Relaxed point defects in Sc3Ti13C8 (Pm-3m)

Each is one defect in a periodic cell, named by the atoms that it adds and removes. Nearby atoms may have rearranged, and its site needn't be the most stable one. Unless it was free, the lattice is the bulk crystal's, which may come from another functional.

O in place of one C atom (C31OSc12Ti52, net moment 7 μB), relaxed in r2SCAN:
96
Lattice="8.7244 8.7244 0 8.7244 0 8.7244 -17.4488 -17.4488 -17.4488" pbc="T T T"
Ti -13.084 -13.086 -15.328
Sc -8.736 -8.735 -15.276
Ti -15.163 -15.164 -15.165
Ti -11.007 -11.008 -15.166
Ti -13.084 -15.327 -13.086
Ti -10.843 -13.086 -13.087
Ti -8.723 -11.002 -13.09
C -10.861 -10.862 -13.089
C -6.585 -10.859 -13.085
Ti -6.445 -8.721 -13.092
C -6.582 -6.583 -13.088
Ti -11.007 -15.166 -11.008
Ti -8.722 -13.089 -11.003
Ti -11.014 -11.016 -11.017
Ti -6.429 -11.013 -11.014
Ti -4.354 -8.724 -11
Ti -6.432 -6.433 -11.017
C -10.86 -13.088 -10.862
C -6.585 -13.084 -10.86
C -4.358 -10.862 -10.862
Sc -8.722 -8.723 -10.939
C -4.36 -6.587 -10.861
Ti -4.361 -4.362 -10.845
Ti -6.445 -13.091 -8.722
Ti -4.354 -11 -8.724
Sc -8.722 -10.938 -8.724
C -8.722 -8.723 -8.723
Sc -6.507 -8.722 -8.723
Sc -2.171 -8.702 -8.708
Sc -0.017 -6.55 -8.736
Ti -4.358 -6.444 -8.723
C -4.36 -4.361 -8.723
Ti -2.277 -4.363 -8.724
C -6.583 -13.087 -6.584
C -4.361 -10.86 -6.587
C -4.357 -6.585 -6.585
Ti -4.359 -4.36 -6.602
C -2.133 -4.36 -6.587
Sc 0.003 0.002 -6.508
Ti -6.432 -11.016 -6.433
Ti -4.357 -8.723 -6.445
Ti -6.429 -6.43 -6.43
Ti -2.278 -6.438 -6.439
Ti 0.004 -4.366 -6.446
Ti -2.287 -2.289 -6.429
Ti -4.361 -10.844 -4.362
C -4.36 -8.723 -4.361
Ti -2.276 -8.724 -4.365
Ti -4.359 -6.602 -4.361
C -2.133 -6.587 -4.361
Ti 0.004 -6.446 -4.367
Ti -2.117 -4.361 -4.361
C 0.003 -4.361 -4.361
Ti 2.123 -4.361 -4.362
Ti 0.001 -2.276 -4.356
C -2.137 -2.138 -4.359
C 2.138 -2.135 -4.362
Ti 2.281 0.002 -4.358
C 2.142 2.141 -4.358
Ti -2.288 -6.43 -2.289
Ti 0.001 -4.356 -2.276
Ti -2.281 -2.282 -2.282
Ti 2.284 -2.284 -2.284
Ti 4.361 0.002 -2.278
Ti 2.288 2.287 -2.28
Sc 0.017 0.015 -2.172
C -2.136 -4.359 -2.138
C 2.139 -4.362 -2.136
C 4.362 -2.136 -2.137
C 4.366 2.139 -2.135
Ti 4.365 4.364 -2.119
Sc 0.003 -6.508 0.002
Ti 2.281 -4.359 0.001
Ti 4.362 -2.278 0.001
Sc 0.022 -2.172 0.015
O 0.003 0.001 0
Sc 2.177 -0.017 -0.012
Sc 6.512 0.001 0
Ti 4.359 2.279 0.002
C 4.365 4.364 0.001
Ti 6.45 4.37 0
C 2.141 -4.358 2.14
C 4.365 -2.135 2.138
C 4.363 2.14 2.14
C 6.59 4.363 2.137
Ti 2.288 -2.28 2.286
Ti 4.36 0.003 2.279
Ti 6.434 2.292 2.291
Ti 8.727 4.367 2.279
Ti 4.365 -2.119 4.364
C 4.365 0.001 4.363
Ti 6.45 0 4.369
C 6.59 2.137 4.362
Ti 8.728 2.28 4.367
C 8.727 4.363 4.363
Ti 10.848 4.365 4.364
